Relaxed point defects in Cs2SnCaI6 (P21/c)

Each is one defect in a periodic cell, named by the atoms that it adds and removes. Nearby atoms may have rearranged, and its site needn't be the most stable one. Unless it was free, the lattice is the bulk crystal's, which may come from another functional.

One interstitial H atom (Ca6Cs12HI36Sn6, charge +1), loosely relaxed in r2SCAN+rVV10:
61
Lattice="-0.0626 -8.4124 8.7409 -12.2786 -8.4124 -0.0186 12.3412 -8.4124 -8.7223" pbc="T T T"
I 0.33 -13.956 -7.327
I 5.922 -14.402 -6.878
I 6.496 -10.149 -6.184
I -0.269 -18.396 -6.029
Cs 3.119 -8.28 -4.91
Cs 3.253 -16.76 -4.804
I -3.082 -13.149 -4.409
Ca 6.16 -12.625 -4.358
I 3.086 -12.166 -4.449
Sn -0.018 -12.558 -4.28
I 9.246 -13.036 -4.219
Cs -3.18 -16.983 -3.899
I 0.347 -15.283 -2.698
I 0.416 -6.761 -2.614
I 5.749 -6.719 -2.596
I 5.834 -15.106 -2.544
I -5.739 -10.973 -1.763
I 6.392 -10.87 -1.822
I -0.373 -11.007 -1.724
I -0.215 -19.707 -1.387
Cs 3.096 -12.813 -0.593
Cs 3.083 -4.393 -0.566
Cs 3.411 -21.213 -0.527
I -3.088 -16.38 -0.062
I 3.095 -17.37 -0.043
Ca 6.152 -16.828 0.007
I 3.063 -8.956 -0.007
Ca -6.119 -8.469 -0.002
Sn -0.016 -8.412 0.019
Ca 6.109 -8.388 0.01
I -3.081 -7.855 0.013
H 0.041 -21.073 0.078
Sn 0.015 -16.79 0.067
I 9.203 -16.276 0.051
I -9.192 -8.932 0.055
Cs -3.376 -20.83 0.527
Cs -3.103 -12.518 0.555
Cs -3.109 -4.018 0.637
I -6.528 -14.288 1.745
I 0.403 -14.263 1.723
I 5.685 -14.338 1.816
I 0.336 -5.827 1.766
I -5.816 -18.493 2.593
I -5.737 -10.143 2.595
I -0.44 -10.098 2.593
I -0.404 -18.412 2.712
Cs 3.095 -8.208 3.775
Sn 0.012 -4.258 4.339
I -3.092 -13.256 4.352
Ca -6.117 -12.66 4.361
Sn -0.032 -12.649 4.357
Ca 6.065 -12.608 4.386
I -9.187 -12.163 4.386
I 3.03 -12.02 4.384
Cs -3.121 -8.521 4.883
Cs -3.158 -17.056 4.976
I 0.352 -6.861 6.047
I -6.526 -15.18 6.141
I -5.713 -10.906 6.915
I -0.491 -11.015 7.026
Sn -0.071 -8.528 8.642

One interstitial H atom (Ca6Cs12HI36Sn6, charge -1), loosely relaxed in r2SCAN+rVV10:
61
Lattice="-0.0626 -8.4124 8.7409 -12.2786 -8.4124 -0.0186 12.3412 -8.4124 -8.7223" pbc="T T T"
Sn 0.61 -16.8 -7.972
I 5.653 -14.367 -6.974
H 1.738 -16.673 -6.559
I 11.416 -10.255 -6.101
I 6.503 -10.09 -6.138
Cs 3.078 -8.207 -5.027
I 9.138 -13.342 -4.456
I -3.088 -13.187 -4.533
Sn 0.004 -12.59 -4.474
Cs 3.408 -16.918 -4.419
Ca 6.137 -12.613 -4.43
I 3.09 -12.034 -4.425
Sn 12.206 -12.754 -4.282
Cs -3.158 -16.925 -3.784
I 0.393 -15.206 -2.772
I 0.45 -6.843 -2.618
I 5.7 -6.717 -2.6
I 5.833 -14.951 -2.448
I 6.477 -10.839 -1.857
I -0.476 -19.363 -1.8
I -5.5 -10.978 -1.776
I -0.41 -11 -1.757
Cs 3.056 -21.27 -0.703
Cs 3.006 -12.753 -0.635
I -9.008 -9.105 -0.64
Cs 3.05 -4.497 -0.547
I 3.073 -17.399 -0.126
Ca -6.138 -16.795 -0.004
Sn -0.001 -16.77 -0.046
I -3.103 -16.203 -0.008
Ca -6.102 -8.452 -0.031
Sn -0.004 -8.444 0.041
I -3.073 -7.828 0.002
Ca 6.159 -16.753 0.058
I 9.117 -16.323 0.1
I 3.106 -8.963 0.135
Cs -3.284 -20.936 0.382
Cs -3.188 -4.003 0.399
Cs -2.985 -12.41 0.689
I 0.129 -22.268 1.481
I -6.474 -14.253 1.728
I 0.417 -14.279 1.692
I 0.313 -5.878 1.712
I 5.565 -14.249 1.809
I -5.751 -18.471 2.595
I -0.407 -18.349 2.633
I -5.674 -10.053 2.621
I -0.406 -10.066 2.686
Cs 3.026 -8.172 3.955
I -9.239 -12.24 4.206
Ca -6.157 -12.603 4.334
Ca -6.175 -20.994 4.377
I 3.078 -11.997 4.447
I -3.114 -13.162 4.48
Sn -0.018 -12.586 4.535
Cs -3.075 -17.012 4.95
Cs -2.985 -8.666 5.142
I -6.423 -15.103 6.121
I 0.293 -6.752 6.151
I -5.954 -10.836 6.882
I -0.365 -11.019 7.009

One interstitial H atom (Ca6Cs12HI36Sn6, atomic moments summing to 0.7 μB), loosely relaxed in r2SCAN+rVV10:
61
Lattice="-0.0626 -8.4124 8.7409 -12.2786 -8.4124 -0.0186 12.3412 -8.4124 -8.7223" pbc="T T T"
Sn 0.847 -16.728 -7.846
I 0.199 -13.879 -7.238
I 5.606 -14.394 -6.934
H 2.022 -16.587 -6.507
I 11.802 -10.402 -6.24
I 6.443 -10.139 -6.161
Cs 3.073 -8.203 -4.989
I 9.162 -13.303 -4.519
I -3.082 -13.167 -4.519
Ca 6.116 -12.625 -4.413
Sn -0.014 -12.545 -4.429
I 3.07 -12.049 -4.372
Sn 12.195 -12.785 -4.252
Cs 3.422 -16.981 -4.115
Cs -3.09 -16.979 -3.983
I 0.342 -15.167 -2.759
I 0.402 -6.799 -2.614
I 5.734 -6.715 -2.624
I 5.979 -14.944 -2.408
I -0.419 -19.371 -1.866
I 6.503 -10.838 -1.879
I -5.6 -10.958 -1.761
I -0.408 -10.97 -1.776
I -9.105 -9.078 -0.78
Cs 3.096 -21.157 -0.626
Cs 3.056 -12.719 -0.568
Cs 3.023 -4.528 -0.551
I 3.075 -17.29 -0.112
I -3.099 -16.211 -0.13
Sn -0.031 -16.736 -0.043
Ca -6.142 -8.437 -0.017
Sn -0.029 -8.437 0.037
Ca 6.141 -8.39 -0.018
I -3.104 -7.839 0.03
Ca 6.195 -16.763 0.08
I 3.082 -8.914 0.065
I 9.189 -16.486 0.186
Cs -3.254 -3.991 0.344
Cs 8.97 -12.629 0.356
Cs -3.03 -12.422 0.652
I -6.483 -14.274 1.724
I 0.37 -14.289 1.657
I 5.614 -14.274 1.834
I 0.331 -5.964 1.804
I -5.768 -18.48 2.566
I -0.423 -18.345 2.624
I -5.823 -10.066 2.609
I -0.424 -10.085 2.639
Cs 3.017 -8.17 3.908
Ca -6.197 -12.625 4.318
I -9.306 -12.296 4.263
Ca -6.182 -20.982 4.378
I 3.053 -12.001 4.427
I -3.148 -13.082 4.49
Sn -0.037 -12.56 4.543
Cs -3.125 -16.959 4.936
Cs -3.049 -8.702 5.107
I -6.455 -15.094 6.143
I 0.229 -6.715 6.182
I -6.03 -10.813 6.85
I -0.402 -10.991 7.005
